Relaxed structures: amorphous SiO2/HfO2 with an oxide layer of 50% Ba and 50% Eu

Each slab has the added oxide between SiO2 below and HfO2 above. Learned potentials melted, quenched and relaxed it. DFT then relaxed only its middle, for up to 12 steps.

A slab (Ba4Eu4Hf24O106Si24), relaxed in r2SCAN:
162
Lattice="10.5 0 0 0 10.5 0 0 0 30" pbc="T T F"
O 4.816 9.271 5.471
O 5.303 1.534 5.597
O 2.946 6.941 5.694
O 7.318 10.379 5.682
O 1.127 8.597 5.785
O 5.71 4.229 5.898
Si 5.718 0.02 6.044
O 1.994 0.681 6.114
O 5.503 6.865 6.179
Si 4.252 7.87 6.186
O 0.053 6.23 6.261
O 3.381 3.003 6.445
O 7.854 5.862 6.396
Si 1.434 7.113 6.38
O 9.991 10.393 6.388
Si 5.011 2.874 6.479
O 0.699 2.908 6.554
Si 1.025 9.971 6.613
Si 8.499 0.38 6.694
O 8.59 2.023 6.671
Si 6.28 5.552 6.685
Si 2.096 2.129 6.87
Si 9.253 5.872 7.229
Si 9.8 2.844 7.401
O 5.594 0.103 7.667
O 3.852 8.416 7.653
O 9.397 4.352 7.767
O 5.571 2.79 8.023
O 1.685 7.072 7.999
O 1.512 9.627 8.143
O 8.112 10.235 8.137
O 6.005 5.307 8.286
O 2.183 1.842 8.475
O 9.069 6.907 8.492
Si 2.499 8.381 8.535
O 10.091 1.973 8.738
Si 6.66 10.375 8.849
Si 5.738 3.947 9.162
O 6.149 8.947 9.417
Si 0.945 1.741 9.572
O 7.19 3.594 9.736
O 2.975 8.537 10.034
O 6.789 0.879 10.164
Si 9.05 6.805 10.181
O 0.722 0.368 10.41
O 4.694 4.057 10.386
O 5.579 6.393 10.46
Si 6.173 7.877 10.626
O 1.269 2.873 10.664
O 8.932 5.26 10.707
O 10.444 7.356 10.829
O 7.796 7.652 10.812
Si 7.872 4.114 11.104
Ba 4.122 1.416 11.171
Si 5.219 5.217 11.534
Si 7.62 1.248 11.599
Si 3.403 8.628 11.616
O 8.849 0.199 11.723
O 8.417 2.698 11.688
O 5.054 8.457 11.68
Si 10.478 0.187 11.863
O 6.675 4.657 12.059
O 2.313 7.538 12.247
Si 1.323 2.848 12.317
Si 0.673 7.72 12.252
O 3.095 10.015 12.301
O 4.199 5.559 12.639
O 0.357 9.291 12.551
O 6.472 1.247 12.743
O 0.482 1.448 12.763
O 2.856 2.787 12.759
O 0.661 4.075 13.072
O 0.225 6.856 13.52
Eu 2.675 4.896 14.086
O 5.302 9.498 14.392
O 8.598 7.956 14.618
Hf 5.713 0.842 14.683
Si 9.866 7.078 14.937
O 3.762 1.162 15.134
Ba 10.185 2.818 15.105
Ba 2.755 9.146 15.059
O 4.196 4.101 15.437
O 9.674 5.568 15.583
Eu 6.728 8.402 15.615
O 7.329 0.191 15.739
O 2.646 6.492 15.702
O 6.488 6.219 15.882
O 0.373 7.697 16.068
O 1.473 4.108 16.275
O 5.79 2.059 16.467
Hf 3.902 2.551 16.623
O 8.477 2.934 16.819
Hf 1.06 5.912 16.93
Eu 4.529 5.956 16.904
O 4.688 8.459 16.991
Eu 7.927 5.071 17.112
Hf 7.506 1.319 17.47
O 3.376 0.951 18.111
O 3.958 4.03 18.056
O 9.108 0.289 18.324
O 9.855 5.676 18.328
O 6.297 5.882 18.491
O 6.106 0.18 18.608
O 2.384 6.264 18.554
Hf 4.417 9.557 18.598
O 7.161 2.566 19.123
O 2.53 9.304 19.326
O 1.701 2.796 19.635
Hf 3.165 4.167 19.802
O 4.648 7.954 19.82
O 8.158 8.015 19.845
Hf 9.408 9.751 19.94
Hf 2.551 1.025 20.013
Ba 9.673 2.841 20.015
O 0.365 8.133 20.03
Hf 9.65 6.523 20.136
Hf 2.376 7.473 20.142
Hf 5.986 1.469 20.225
Hf 6.261 6.776 20.163
O 4.275 2.619 20.311
O 4.375 0.135 20.65
O 0.659 0.329 20.603
O 7.873 0.312 20.737
O 7.934 5.502 20.698
O 0.95 5.598 20.701
O 4.363 5.557 20.696
O 9.614 1.55 22.297
O 2.614 1.554 22.291
O 6.109 1.551 22.293
O 2.616 6.804 22.299
O 6.111 6.801 22.302
O 9.611 6.8 22.301
O 2.608 4.277 22.494
O 6.11 4.276 22.493
O 9.614 4.273 22.492
O 2.61 9.529 22.496
O 6.112 9.523 22.491
O 9.611 9.524 22.488
Hf 0.86 0.14 22.778
Hf 4.362 0.138 22.779
Hf 7.861 0.139 22.778
Hf 0.861 5.389 22.786
Hf 4.36 5.391 22.786
Hf 7.863 5.39 22.784
Hf 2.611 2.801 23.878
Hf 6.109 2.803 23.876
Hf 9.612 2.804 23.879
Hf 2.611 8.054 23.883
Hf 6.112 8.052 23.883
Hf 9.612 8.056 23.881
O 7.854 1.511 24.248
O 0.869 1.508 24.251
O 4.363 1.508 24.251
O 0.859 3.948 24.311
O 4.357 3.948 24.307
O 7.863 3.95 24.304
O 0.867 6.761 24.255
O 4.362 6.758 24.261
O 7.863 6.76 24.257
O 0.857 9.201 24.305
O 4.362 9.198 24.305
O 7.862 9.202 24.305

A slab (Ba4Eu4Hf24O106Si24), relaxed in r2SCAN:
162
Lattice="10.5 0 0 0 10.5 0 0 0 30" pbc="T T F"
O 3.835 1.949 5.478
O 5.42 7.312 5.476
O 7.179 9.641 5.638
O 4.566 9.791 5.56
O 4.214 4.76 5.724
O 2.009 0.063 5.911
O 2.869 7.014 6.015
O 0.617 8.298 5.968
Si 5.799 8.831 6.043
O 9.753 10.49 5.969
Si 3.579 0.453 6.121
O 0.619 5.64 6.104
Si 4.319 6.324 6.22
O 7.817 1.751 6.327
Si 3.627 3.347 6.323
Si 8.202 0.136 6.45
O 2.006 3.444 6.501
Si 0.658 9.84 6.466
O 9.778 3.491 6.612
Si 1.352 7.005 6.564
Si 0.667 4.243 6.934
Si 8.435 2.931 7.311
O 5.976 8.555 7.635
O 3.978 0.544 7.699
O 4.425 3.103 7.719
O 7.401 4.099 7.834
O 4.625 6.351 7.822
O 8.092 10.269 8.044
O 0.725 9.852 8.075
O 1.272 7.04 8.197
O 0.771 4.534 8.532
Si 4.677 1.736 8.557
Si 5.634 7.336 8.648
O 8.822 2.155 8.678
O 6.238 1.427 8.882
Si 7.788 0.97 9.093
O 6.863 6.361 9.098
Si 7.076 4.774 9.302
Si 1.107 5.949 9.386
O 2.835 8.999 9.475
Si 1.396 9.758 9.507
O 3.877 1.836 9.955
O 5.796 4.006 9.981
O 5.159 8.022 10.017
O 2.566 5.643 10.116
O 1.549 0.734 10.175
O 8.242 4.666 10.446
O 0.071 6.114 10.545
O 7.938 0.549 10.621
Si 3.882 8.735 10.685
O 0.557 9.215 10.784
Ba 0.873 3.368 11.139
O 4.262 10.16 11.4
Si 3.846 1.261 11.489
Si 5.358 3.909 11.553
Si 3.041 6.004 11.659
Si 1.054 0.145 11.764
O 3.309 7.637 11.753
O 10.164 1.029 11.859
O 4.44 5.19 11.856
Si 8.667 0.364 12.072
O 4.755 2.494 12.132
Si 8.125 4.738 12.084
O 2.42 1.331 12.293
O 6.699 4.024 12.438
O 9.264 3.674 12.62
O 8.595 9.414 12.68
O 2.026 5.512 12.783
Ba 0.001 7.485 12.764
O 8.199 6.044 12.999
O 1.271 9.779 13.101
O 7.968 1.42 13.151
Si 8.886 2.605 13.856
O 4.903 0.501 14.075
O 10.239 2.038 14.468
Eu 2.869 10.396 14.544
Ba 6.809 9.452 14.569
Eu 5.686 2.401 14.916
O 7.944 3.362 14.91
O 5.478 4.845 15.112
Eu 7.456 5.544 15.177
Ba 3.007 5.467 15.365
O 2.426 8.422 15.403
O 3.773 2.562 16.019
O 0.047 6.706 15.953
O 1.622 0.744 16.203
O 6.83 0.911 16.211
O 0.446 4.06 16.226
O 7.601 7.532 16.272
Hf 0.053 1.996 16.451
Eu 0.654 8.871 16.56
O 9.529 0.126 16.694
Si 10.489 5.434 16.95
Hf 3.047 1.7 17.6
O 8.961 2.521 17.617
O 8.931 5.358 17.551
Hf 7.926 0.702 17.763
O 3.647 10.361 17.922
O 1.041 5.712 18.187
Hf 7.855 7.373 18.173
O 1.183 2.248 18.282
O 7.12 9.319 18.429
O 6.683 5.708 18.541
O 6.756 2.236 18.643
O 1.333 9.216 18.591
Hf 7.957 3.879 18.809
O 9.511 8.001 19.017
O 3.985 2.579 19.101
O 3.704 5.502 19.563
Hf 3.095 9.488 19.591
O 9.66 0.52 19.706
O 4.535 8.045 19.703
Hf 1.833 5.689 19.955
Hf 0.314 2.212 20.097
O 9.36 3.562 20.068
Hf 5.498 5.934 20.141
Hf 0.064 9.306 20.102
Hf 5.486 2.055 20.177
Hf 6.074 9.314 20.176
O 4.536 0.194 20.332
O 6.498 4.039 20.511
O 1.668 0.312 20.608
O 6.932 7.456 20.563
O 1.723 7.632 20.617
O 6.974 0.546 20.667
O 1.59 3.853 20.658
O 0.422 2.213 22.25
O 5.668 2.229 22.249
O 5.671 5.719 22.249
O 0.419 9.222 22.244
O 5.67 9.216 22.241
O 0.426 5.716 22.251
O 2.947 2.223 22.448
O 8.196 2.223 22.443
O 2.95 5.72 22.444
O 8.201 5.717 22.438
O 2.947 9.222 22.437
O 8.193 9.218 22.448
Hf 1.831 0.47 22.73
Hf 7.084 0.471 22.73
Hf 1.834 3.971 22.736
Hf 7.08 3.971 22.733
Hf 1.834 7.471 22.728
Hf 7.083 7.466 22.73
Hf 4.418 2.222 23.834
Hf 9.668 2.218 23.832
Hf 4.419 5.721 23.834
Hf 9.667 5.717 23.831
Hf 4.417 9.22 23.825
Hf 9.67 9.218 23.829
O 0.461 0.466 24.204
O 5.71 0.472 24.197
O 0.461 3.966 24.206
O 5.712 3.974 24.208
O 0.461 7.473 24.198
O 5.711 7.471 24.201
O 3.27 0.469 24.256
O 8.521 0.471 24.257
O 3.27 3.974 24.265
O 8.52 3.971 24.26
O 3.27 7.474 24.255
O 8.521 7.464 24.257

A slab (Ba4Eu4Hf24O106Si24), relaxed in r2SCAN:
162
Lattice="10.5 0 0 0 10.5 0 0 0 30" pbc="T T F"
O 3.696 0.195 5.451
O 1.957 2.213 5.489
O 0.95 10.071 5.538
O 6.264 9.827 5.651
O 7.103 7.134 5.824
O 8.821 9.131 5.834
Si 2.177 0.62 5.911
O 6.562 4.452 5.919
O 9.173 5.46 5.915
O 1.336 4.87 6.005
O 0.394 7.495 6.166
Si 5.102 0.3 6.307
O 3.919 3.954 6.263
Si 7.304 8.705 6.279
Si 10.387 9.056 6.322
O 5.554 1.892 6.427
Si 2.313 3.588 6.355
Si 7.601 5.665 6.361
Si 0.138 5.901 6.516
Si 5.445 3.518 6.721
O 2.238 0.575 7.519
O 4.855 10.169 7.792
O 2.057 3.175 7.902
O 6.982 8.707 7.893
O 10.259 9.547 7.864
O 7.612 5.646 7.984
O 0.058 5.784 8.13
O 5.776 3.847 8.311
Si 1.889 1.726 8.587
O 2.968 5.504 8.618
O 4.657 7.613 8.697
Si 5.565 8.991 8.657
O 0.335 1.472 8.983
Si 6.919 4.729 9.115
Si 1.362 5.67 9.131
Si 10.296 10.442 9.193
Si 3.434 6.858 9.454
O 1.805 7.186 9.687
O 8.848 10.496 9.917
O 2.597 2.069 10.014
O 7.915 3.804 10.015
O 1.029 4.457 10.156
O 6.2 5.647 10.236
O 5.717 9.486 10.183
O 0.843 9.761 10.257
Si 1.907 3.324 10.947
O 4.043 6.845 10.947
O 3.27 4.12 11.409
Si 8.641 0.344 11.493
Si 5.499 6.354 11.486
Si 7.681 3.223 11.563
O 8.692 1.921 11.767
O 6.193 2.776 11.793
Si 6.058 9.194 11.767
O 6.407 7.609 11.949
Si 0.815 9.502 11.861
O 7.371 10.086 12.084
O 1.228 2.589 12.161
O 0.661 7.932 12.212
Ba 4.166 1.597 12.297
O 9.917 10.27 12.358
O 8.238 4.284 12.688
Si 3.522 4.898 12.826
O 5.065 5.469 12.788
O 4.918 9.658 12.761
O 1.919 10.219 12.76
O 2.505 6.145 12.966
O 10.439 5.576 13.096
Si 1.03 6.725 13.214
Si 9.317 4.647 13.847
Eu 0.489 1.36 13.903
O 3.292 3.795 13.949
O 9.997 3.33 14.564
O 1.163 7.382 14.727
Ba 3.413 9.326 14.68
O 8.75 5.503 15.115
O 2.396 1.396 15.277
O 10.476 10.33 15.538
Hf 2.676 3.369 15.831
O 3.653 6.996 15.783
O 1.608 5.129 15.976
Si 2.115 6.662 16.002
Ba 6.246 5.636 16.297
Eu 9.907 8.348 16.312
O 4.404 3.719 16.452
Eu 9.871 4.289 16.798
O 1.058 2.787 17.165
O 1.365 7.494 17.167
O 8.026 7.746 17.178
Eu 1.117 0.548 17.343
O 7.911 3.54 17.551
O 10.457 9.316 18.334
Ba 4.819 2.619 18.635
O 3.034 9.219 18.92
O 2.589 1.301 18.962
O 10.077 1.411 19.024
O 2.711 4.068 18.989
O 6.312 6.507 19.003
O 6.877 1.28 19.055
O 10.082 4.018 19.083
O 9.922 6.781 19.069
O 6.307 9.085 19.087
O 3.02 6.723 19.198
Hf 7.979 7.83 19.15
Hf 8.371 2.603 19.262
Hf 1.292 7.932 19.275
Hf 1.253 2.873 19.5
Hf 4.629 8.015 19.536
O 8.4 9.41 20.417
O 7.982 4.152 20.486
Hf 2.99 0.117 20.59
Hf 6.484 0.07 20.577
Hf 10.011 0.082 20.619
O 4.808 4.27 20.567
Hf 2.994 5.26 20.579
Hf 9.972 5.427 20.598
Hf 6.404 5.372 20.705
O 1.19 9.433 20.695
O 4.649 9.389 20.937
O 4.739 1.326 20.992
O 1.191 4.232 21.004
O 1.151 6.729 20.998
O 8.178 6.689 21.013
O 8.341 1.415 21.103
O 1.234 1.481 21.101
O 4.75 6.746 21.121
O 2.974 0.296 22.715
O 6.479 0.296 22.715
O 9.977 0.295 22.716
O 2.982 5.546 22.715
O 6.484 5.546 22.712
O 9.979 5.545 22.714
O 2.983 2.823 22.915
O 6.485 2.824 22.912
O 9.982 2.824 22.913
O 2.982 8.075 22.91
O 6.48 8.073 22.907
O 9.982 8.073 22.91
Hf 1.231 1.712 23.201
Hf 4.734 1.713 23.2
Hf 8.232 1.711 23.201
Hf 1.232 6.962 23.197
Hf 4.731 6.962 23.195
Hf 8.231 6.961 23.194
Hf 2.983 4.297 24.302
Hf 6.485 4.301 24.3
Hf 9.982 4.297 24.302
Hf 2.98 9.549 24.3
Hf 6.48 9.546 24.299
Hf 9.98 9.548 24.3
O 1.229 0.343 24.674
O 4.728 0.344 24.672
O 8.23 0.344 24.676
O 1.231 3.151 24.729
O 4.735 3.154 24.726
O 8.233 3.154 24.726
O 1.233 5.593 24.67
O 4.734 5.594 24.669
O 8.232 5.597 24.673
O 1.231 8.402 24.722
O 4.731 8.402 24.723
O 8.229 8.403 24.719

A slab (Ba4Eu4Hf24O106Si24), relaxed in r2SCAN:
162
Lattice="10.5 0 0 0 10.5 0 0 0 30" pbc="T T F"
O 8.274 3.358 5.405
O 6.327 1.685 5.486
O 5.627 4.313 5.72
O 10.084 5.055 5.814
O 4.597 10.316 5.846
O 1.891 0.118 5.945
Si 6.782 3.162 5.977
O 0.167 2.249 6.119
O 9.786 10.264 6.246
Si 9.652 3.538 6.261
O 1.067 7.062 6.267
O 9.02 7.674 6.286
O 7.184 9.766 6.348
Si 5.993 0.391 6.414
O 3.271 8.268 6.486
Si 0.534 0.724 6.648
O 3.303 5.57 6.561
Si 10.114 6.482 6.624
Si 3.222 9.884 6.566
Si 8.67 9.215 6.777
Si 4.653 4.762 6.986
Si 2.508 6.942 6.978
O 6.888 3.154 7.605
O 4.352 3.371 7.822
O 9.363 3.619 7.844
O 5.704 0.952 7.938
O 5.41 5.811 7.952
O 3.261 10.345 8.118
O 9.987 6.098 8.216
O 0.81 0.624 8.278
Si 5.638 2.513 8.411
O 8.748 9.251 8.398
O 2.224 7.022 8.571
Si 9.175 4.836 8.883
O 6.569 7.898 8.896
O 7.698 5.417 9.147
Si 2.168 0.381 9.168
Si 6.348 6.304 9.152
Si 7.763 8.801 9.671
O 2.849 1.756 9.758
O 5.466 2.537 10.015
Si 1.819 6.955 10.119
O 9.775 4.296 10.281
O 6.829 10.031 10.281
O 0.533 7.894 10.432
O 5.506 6.184 10.509
O 1.751 10.057 10.49
O 1.563 5.453 10.633
Si 4.127 1.929 10.726
O 9.581 10.495 10.692
Si 0.254 9.457 10.944
O 3.13 7.488 10.976
O 8.34 8.022 10.966
O 4.459 0.401 11.219
Si 0.392 4.611 11.425
Si 4.623 7.106 11.469
Si 5.83 10.056 11.537
O 5.263 8.541 11.943
O 3.779 2.874 11.983
O 1.099 3.231 11.979
O 10.273 5.43 12.634
O 0.248 9.313 12.577
O 6.471 0.23 12.833
Eu 8.71 0.389 12.809
O 4.626 6.154 12.764
Si 2.417 3.058 12.916
Eu 9.394 7.367 13.002
Ba 2.703 9.782 13.154
O 2.67 4.497 13.665
O 2.395 1.802 13.902
Si 3.642 5.744 13.981
O 8.354 2.109 14.248
O 2.88 7.171 14.236
O 8.439 9.179 14.178
O 0.318 7.709 14.809
Ba 5.743 2.761 14.876
O 4.683 5.33 15.132
O 8.534 6.621 15.105
Ba 6.194 7.725 15.126
Si 1.821 7.672 15.467
Si 9.026 2.143 15.734
O 2.221 9.207 15.726
O 9.636 0.583 15.973
O 10.194 3.252 15.96
Hf 9.341 9.002 15.95
Eu 10.032 5.603 16.341
O 1.866 6.322 16.411
Ba 1.728 1.471 16.451
O 7.786 2.567 16.777
O 4.255 3.034 16.887
O 7.689 8.721 16.976
O 4.586 7.532 17.141
Eu 3.808 5.394 17.213
O 10.293 7.8 17.3
O 9.026 4.855 18.366
O 3.146 1.034 18.454
Hf 7.561 3.364 18.632
O 5.788 4.604 18.566
O 2.577 4.097 18.694
O 5.801 9.782 18.732
O 9.438 9.878 18.787
Hf 4.115 2.715 18.87
Hf 4.3 8.351 18.867
O 2.322 9.023 18.929
Hf 7.622 8.754 18.991
Hf 0.393 8.348 19.11
O 6.045 2.062 19.183
O 3.781 6.502 19.575
O 6.188 7.412 19.636
O 0.865 6.505 19.703
O 8.606 2.202 19.765
O 8.991 7.438 19.805
O 0.85 1.46 19.992
Hf 2.417 0.289 20.214
Hf 9.483 5.534 20.208
Hf 9.614 0.653 20.336
Hf 2.289 5.202 20.294
Hf 5.703 5.607 20.285
Hf 5.691 0.467 20.369
O 7.565 4.667 20.631
O 3.993 1.577 20.68
O 7.576 9.961 20.71
O 0.528 4.324 20.845
O 4.16 4.303 20.81
O 0.597 9.533 20.833
O 4.187 9.51 20.767
O 2.359 0.315 22.422
O 5.86 0.319 22.423
O 9.351 0.319 22.423
O 2.359 5.566 22.427
O 5.861 5.571 22.428
O 9.352 5.571 22.429
O 2.362 3.04 22.617
O 5.864 3.042 22.623
O 9.362 3.043 22.621
O 2.361 8.289 22.619
O 5.862 8.292 22.623
O 9.36 8.292 22.621
Hf 0.612 4.155 22.909
Hf 4.112 4.155 22.909
Hf 7.612 4.16 22.912
Hf 0.612 9.404 22.905
Hf 4.113 9.404 22.906
Hf 7.611 9.409 22.909
Hf 2.362 1.568 24.005
Hf 5.863 1.569 24.009
Hf 9.361 1.57 24.007
Hf 2.362 6.819 24.009
Hf 5.863 6.82 24.013
Hf 9.36 6.821 24.012
O 0.609 0.274 24.375
O 4.111 0.274 24.377
O 7.61 0.276 24.385
O 0.613 2.715 24.434
O 4.111 2.715 24.435
O 7.613 2.717 24.435
O 0.61 5.525 24.38
O 4.112 5.524 24.382
O 7.609 5.526 24.39
O 0.612 7.967 24.435
O 4.111 7.967 24.436
O 7.613 7.968 24.437

A slab (Ba4Eu4Hf24O106Si24), relaxed in r2SCAN:
162
Lattice="10.5 0 0 0 10.5 0 0 0 30" pbc="T T F"
O 10.432 10.447 5.262
O 2.629 0.649 5.363
O 0.204 5.222 5.36
O 7.85 9.579 5.386
O 0.784 2.546 5.541
O 2.8 4.302 5.48
O 5.471 4.987 5.592
O 8.093 5.905 5.551
O 6.049 7.687 5.745
O 9.876 7.841 5.714
Si 1.084 0.961 5.844
O 5.212 10.276 5.759
Si 1.238 4.073 5.941
Si 9.383 9.387 5.955
O 4.524 2.376 6.076
Si 6.55 6.152 6.058
Si 9.622 6.257 6.061
Si 6.425 9.243 6.143
Si 4.026 0.804 6.232
Si 4.257 4.004 6.175
O 1.032 0.646 7.432
O 1.184 4.244 7.553
O 9.28 9.691 7.561
O 4.113 4.438 7.733
O 6.723 6.075 7.653
O 9.85 6.064 7.679
O 6.734 9.429 7.745
O 3.598 0.367 7.765
Si 8.024 10.09 8.509
Si 2.177 0.593 8.554
O 7.815 1.216 8.599
Si 0.467 5.274 8.573
O 5.628 2.714 8.879
O 1.521 6.575 8.903
O 1.987 9.52 9.118
Si 4.596 3.933 9.171
Si 6.68 6.05 9.251
O 2.145 1.661 9.738
Si 6.71 1.786 9.676
O 7.875 5.118 9.825
O 5.325 5.255 9.808
Si 1.643 8.03 9.761
O 0.13 4.514 9.892
O 6.601 7.469 9.971
O 8.217 9.467 9.976
O 3.543 3.664 10.425
O 5.824 0.671 10.461
O 0.291 8.157 10.566
O 7.501 2.66 10.773
O 2.934 7.765 10.801
Si 7.564 8.353 10.977
Si 2.539 2.445 11.109
Si 7.854 4.208 11.165
Si 0.299 4.482 11.492
O 1.2 3.135 11.773
Si 5.638 0.006 11.945
O 9.277 4.121 11.9
O 8.376 7.381 11.918
O 6.636 9.223 12.008
O 6.716 4.587 12.243
Eu 4.589 5.218 12.188
O 4.184 9.774 12.23
O 3.271 1.749 12.3
Si 3.373 8.302 12.28
O 0.907 5.63 12.385
Eu 10.452 7.763 12.621
O 4.383 7.199 12.904
O 9.55 9.726 13.143
O 5.936 0.99 13.167
O 2.147 8.652 13.269
O 9.098 1.812 13.765
Eu 6.996 2.83 13.881
O 4.657 4.02 13.991
Si 9.86 0.406 14.129
Eu 3.232 0.456 14.212
O 0.913 1.11 14.228
Hf 0.221 3.081 14.437
O 9.04 4.261 14.429
Ba 7.177 8.595 14.656
O 9.555 6.904 14.827
O 2.067 3.933 14.907
Si 3.685 3.802 15.288
Si 8.716 5.609 15.304
O 7.113 5.922 15.342
O 9.538 10.394 15.647
O 3.976 2.284 15.809
Ba 1.54 6.901 15.827
O 4.981 10.438 15.852
O 6.986 2.435 16.022
O 2.17 9.8 15.951
O 10.285 2.525 16.224
O 4.999 7.677 16.339
O 4.116 4.897 16.438
O 9.166 5.034 16.776
Hf 0.549 0.435 16.962
Hf 5.877 5.952 17.049
Hf 3.826 9.11 17.047
Hf 5.439 1.443 17.125
Hf 8.542 3.055 17.338
O 6.946 4.326 17.844
O 2.191 0.972 17.944
O 7.457 7.165 17.958
O 2.496 8.034 18.015
O 0.458 6.408 18.064
O 7.356 1.254 18.153
O 10.26 9.682 18.282
O 10.005 1.678 18.455
O 4.634 10.21 18.506
Hf 9.079 6.065 18.714
O 4.55 2.269 18.775
Ba 2.963 4.678 18.897
O 5.09 6.402 18.894
Hf 8.645 0.143 19.189
O 9.295 4.008 19.231
Hf 3.156 0.81 19.546
Hf 1.044 7.878 19.473
Hf 6.46 7.535 19.76
O 9.609 7.591 19.82
Ba 6.583 3.249 20.144
O 1.961 2.458 20.224
O 7.343 9.457 20.186
Hf 10.332 2.635 20.302
O 2.056 9.71 20.307
O 7.566 6.075 20.429
O 1.852 6.293 20.361
O 8.728 1.51 20.62
O 5.821 7.902 21.706
O 0.486 4.05 21.796
O 0.546 1.042 21.947
O 5.762 4.695 21.944
O 0.641 7.932 22.042
O 3.102 7.913 22.032
O 5.914 0.948 22.089
O 3.179 4.452 22.091
O 3.119 0.795 22.177
Hf 2.279 2.659 22.319
Hf 2.072 6.114 22.337
Hf 7.106 9.608 22.325
O 8.374 4.152 22.381
Hf 1.99 9.61 22.401
Hf 7.315 5.978 22.508
O 8.35 8.004 22.552
O 8.425 0.52 22.977
Hf 4.589 7.886 23.446
Hf 7.226 2.457 23.467
Hf 9.953 4.338 23.565
Hf 4.708 4.587 23.6
Hf 10.011 7.679 23.603
Hf 4.641 0.7 23.699
Hf 10.186 1 23.698
O 0.949 2.663 23.844
O 3.865 2.664 23.769
O 0.759 6.09 23.907
O 3.446 6.204 23.936
O 5.937 6.416 23.882
O 5.884 9.423 23.895
O 8.819 6.03 24.026
O 3.334 9.547 24.008
O 0.357 9.574 24.051
O 9.036 2.61 24.407
O 6.397 3.943 24.386
O 6.167 1.39 24.706

A slab (Ba4Eu4Hf24O106Si24), relaxed in r2SCAN:
162
Lattice="10.5 0 0 0 10.5 0 0 0 30" pbc="T T F"
O 8.019 7.15 5.404
O 6.321 9.27 5.51
O 5.318 6.712 5.656
O 4.869 4.063 5.797
O 8.17 0.663 5.86
O 5.598 1.404 6.031
Si 6.573 7.713 5.982
O 0.346 6.641 6.051
O 3.066 2.214 6.209
Si 6.651 0.181 6.296
O 2.818 5.676 6.303
O 0.367 1.914 6.448
Si 4.449 5.534 6.397
Si 9.285 6.987 6.443
Si 4.62 2.615 6.529
O 8.524 3.012 6.629
Si 9.27 1.555 6.725
O 1.88 10.378 6.775
Si 1.857 1.486 7.007
Si 1.638 6.504 7.053
O 9.398 8.479 7.095
O 8.886 5.684 7.325
O 2.342 7.92 7.373
O 6.735 7.722 7.602
Si 8.494 4.187 7.741
O 6.513 10.289 7.894
O 9.37 0.597 8.048
O 4.791 5.529 7.992
Si 1.972 9.331 8.008
O 4.869 2.918 8.131
O 7.057 4.287 8.442
Si 9.541 9.507 8.351
O 1.124 5.967 8.52
O 2.27 1.735 8.594
Si 6.81 8.898 8.712
O 9.59 3.572 8.769
Si 5.484 4.293 8.786
O 0.569 9.319 8.844
O 3.149 9.835 9
O 8.38 9.036 9.369
Si 2.939 0.803 9.736
O 5.831 8.863 9.925
Si 1.177 6.092 10.163
O 4.443 1.032 10.286
Si 9.864 3.715 10.367
O 5.261 4.221 10.365
O 10.313 5.268 10.69
O 1.339 7.575 10.698
O 2.437 5.238 10.821
O 0.531 2.728 10.858
O 1.916 0.738 10.999
O 8.519 3.311 11.195
Eu 4.232 8.412 11.228
O 5.348 6.63 11.265
Si 5.415 5.14 11.718
Ba 10.45 9.531 11.675
Si 4.622 1.567 11.819
Si 1.638 2.228 12.002
O 6.115 2.173 11.975
O 3.298 2.494 11.984
Si 7.366 3.133 12.354
Si 2.641 4.947 12.418
O 6.77 4.654 12.513
O 4.21 4.777 12.76
O 2.44 8.973 12.812
O 4.448 0.381 12.884
O 1.605 3.783 12.873
O 0.783 1.416 13.196
O 2.165 6.215 13.331
O 5.037 8.413 13.345
O 8.083 2.66 13.709
Si 1.791 7.748 13.713
O 0.179 7.81 13.676
Ba 9.944 4.591 13.931
O 7.604 9.562 13.857
Si 6.314 8.656 14.301
Hf 3.635 9.844 14.381
Si 0.792 1.175 14.857
O 6.902 7.349 15.043
O 2.321 0.659 15.121
O 2.579 8.175 15.078
O 10.152 0.053 15.207
Eu 7.965 0.948 15.279
Eu 9.106 8.149 15.27
O 5.464 9.609 15.437
O 0.258 2.535 15.648
O 9.271 5.924 15.962
O 6.538 2.158 16.494
Ba 6.673 5.201 16.596
O 7.948 9.557 16.687
O 0.072 7.969 16.994
Ba 2.914 7.361 17.41
Hf 6.026 9.267 17.494
O 4.181 10.021 17.712
O 8.831 1.517 17.797
Hf 10.4 2.764 17.768
Hf 10.042 6.209 17.791
O 0.914 4.584 17.935
O 5.577 7.414 18.002
O 1.099 1.266 18.061
Eu 10.044 9.906 18.062
O 8.713 4.388 18.153
Hf 6.752 1.738 18.39
O 1.752 9.417 18.59
O 8.549 7.156 18.659
Hf 2.967 0.73 18.828
O 5.031 4.977 18.827
O 4.73 1.916 18.863
O 6.74 10.393 18.931
O 1.2 6.692 19.334
O 2.628 2.953 19.642
O 10.265 3.136 19.872
Hf 5.296 6.809 19.922
O 6.831 2.931 20.013
Hf 1.379 4.563 19.983
Hf 4.538 3.561 20.054
Hf 8.453 4.109 20.117
O 3.586 7.753 20.078
O 10.059 9 20.214
Hf 1.752 8.493 20.284
Hf 8.538 7.622 20.543
O 6.687 8.114 20.479
O 2.914 10.483 20.635
O 3.233 5.159 20.716
O 6.939 5.534 20.679
O 9.887 5.582 20.689
O 1.416 3.98 22.272
O 4.911 3.981 22.274
O 8.421 3.983 22.274
O 1.411 9.231 22.266
O 4.921 9.232 22.267
O 8.416 9.233 22.267
O 1.42 1.259 22.455
O 4.914 1.26 22.46
O 8.417 1.259 22.46
O 1.417 6.505 22.464
O 4.916 6.507 22.462
O 8.414 6.508 22.462
Hf 3.166 0.141 22.745
Hf 6.666 0.142 22.748
Hf 10.168 0.14 22.747
Hf 3.166 5.388 22.757
Hf 6.665 5.391 22.754
Hf 10.165 5.389 22.757
Hf 1.418 2.724 23.853
Hf 4.915 2.724 23.855
Hf 8.419 2.724 23.853
Hf 1.416 7.975 23.851
Hf 4.917 7.976 23.851
Hf 8.416 7.979 23.852
O 3.162 4.015 24.23
O 6.666 4.018 24.225
O 10.17 4.017 24.231
O 3.163 9.265 24.213
O 6.668 9.271 24.223
O 10.165 9.269 24.222
O 3.166 1.571 24.28
O 6.666 1.577 24.276
O 10.169 1.575 24.273
O 3.168 6.825 24.283
O 6.664 6.828 24.28
O 10.164 6.827 24.279
